Relaxed structures from a DFT study of the gas-phase abstraction Ru(cymene)(chd) + H → Ru(cyclo[C(CH(CH2)(CH3))CHCHC(CH3)CHCH])(chd) + H2; chd: 1,3-cyclohexadiene, cymene: p-cymene

They can include metastable forms and fragments. Learned potentials proposed many of the starting structures.

A free molecule (16 C, 21 H and 1 Ru atoms, doublet), relaxed in ωB97X-D3(BJ):
38
pbc="F F F"
Ru -0.374 -0.52 -0.482
C 1.076 1.549 2.388
H 0.347 0.756 2.574
H 1.442 2.144 3.229
C 1.739 1.647 1.052
H 2.552 0.891 1.022
C 2.379 3.026 0.82
H 2.901 3.06 -0.149
H 3.107 3.259 1.613
H 1.607 3.813 0.819
C 0.806 1.297 -0.093
C 1.305 0.623 -1.258
H 2.35 0.305 -1.277
C 0.468 0.321 -2.36
H 0.879 -0.214 -3.219
C -0.925 0.612 -2.309
C -1.839 0.241 -3.449
H -1.49 -0.675 -3.947
H -1.873 1.048 -4.2
H -2.863 0.068 -3.088
C -1.426 1.277 -1.153
H -2.496 1.478 -1.072
C -0.566 1.636 -0.073
H -0.987 2.103 0.82
C -1.614 -2.214 -0.272
H -2.428 -2.417 -0.974
C -0.273 -2.631 -0.529
H 0.001 -3.17 -1.441
C 0.678 -2.141 0.434
H 1.733 -2.28 0.167
C 0.384 -2.246 1.924
H 1.087 -1.595 2.469
H 0.579 -3.275 2.281
C -1.068 -1.829 2.202
H -1.106 -0.995 2.922
H -1.638 -2.655 2.665
C -1.741 -1.395 0.905
H -2.713 -0.903 1.038

The reactants' complex (16 C, 23 H and 1 Ru atoms, doublet), relaxed in ωB97X-D3(BJ):
40
pbc="F F F"
Ru -0.43 -0.667 0.217
C -3.659 -0.157 -0.256
H -4.39 0.563 -0.662
H -3.868 -0.281 0.817
H -3.821 -1.123 -0.756
C -2.256 0.344 -0.472
C -1.636 1.248 0.446
H -2.179 1.518 1.354
C -0.528 2.078 0.027
H -0.239 2.926 0.651
C 0.241 1.691 -1.051
C 1.534 2.371 -1.461
H 1.505 2.456 -2.563
C 2.738 1.488 -1.092
H 3.675 1.946 -1.448
H 2.653 0.482 -1.527
H 2.797 1.366 0.001
C 1.696 3.778 -0.885
H 0.829 4.417 -1.119
H 2.595 4.257 -1.303
H 1.818 3.75 0.21
C -0.159 0.492 -1.75
H 0.453 0.139 -2.583
C -1.475 -0.039 -1.596
H -1.863 -0.763 -2.318
C -0.46 -2.752 -0.142
H -0.829 -3.141 -1.096
C -1.351 -2.428 0.93
H -2.432 -2.56 0.835
C -0.721 -1.755 2.028
H -1.393 -1.321 2.778
C 0.59 -2.303 2.577
H 0.384 -3.193 3.2
H 1.04 -1.55 3.241
C 1.548 -2.648 1.423
H 2.478 -2.066 1.506
H 1.837 -3.715 1.454
C 0.894 -2.338 0.083
H 1.564 -2.389 -0.783
H 0.821 -0.12 1.088
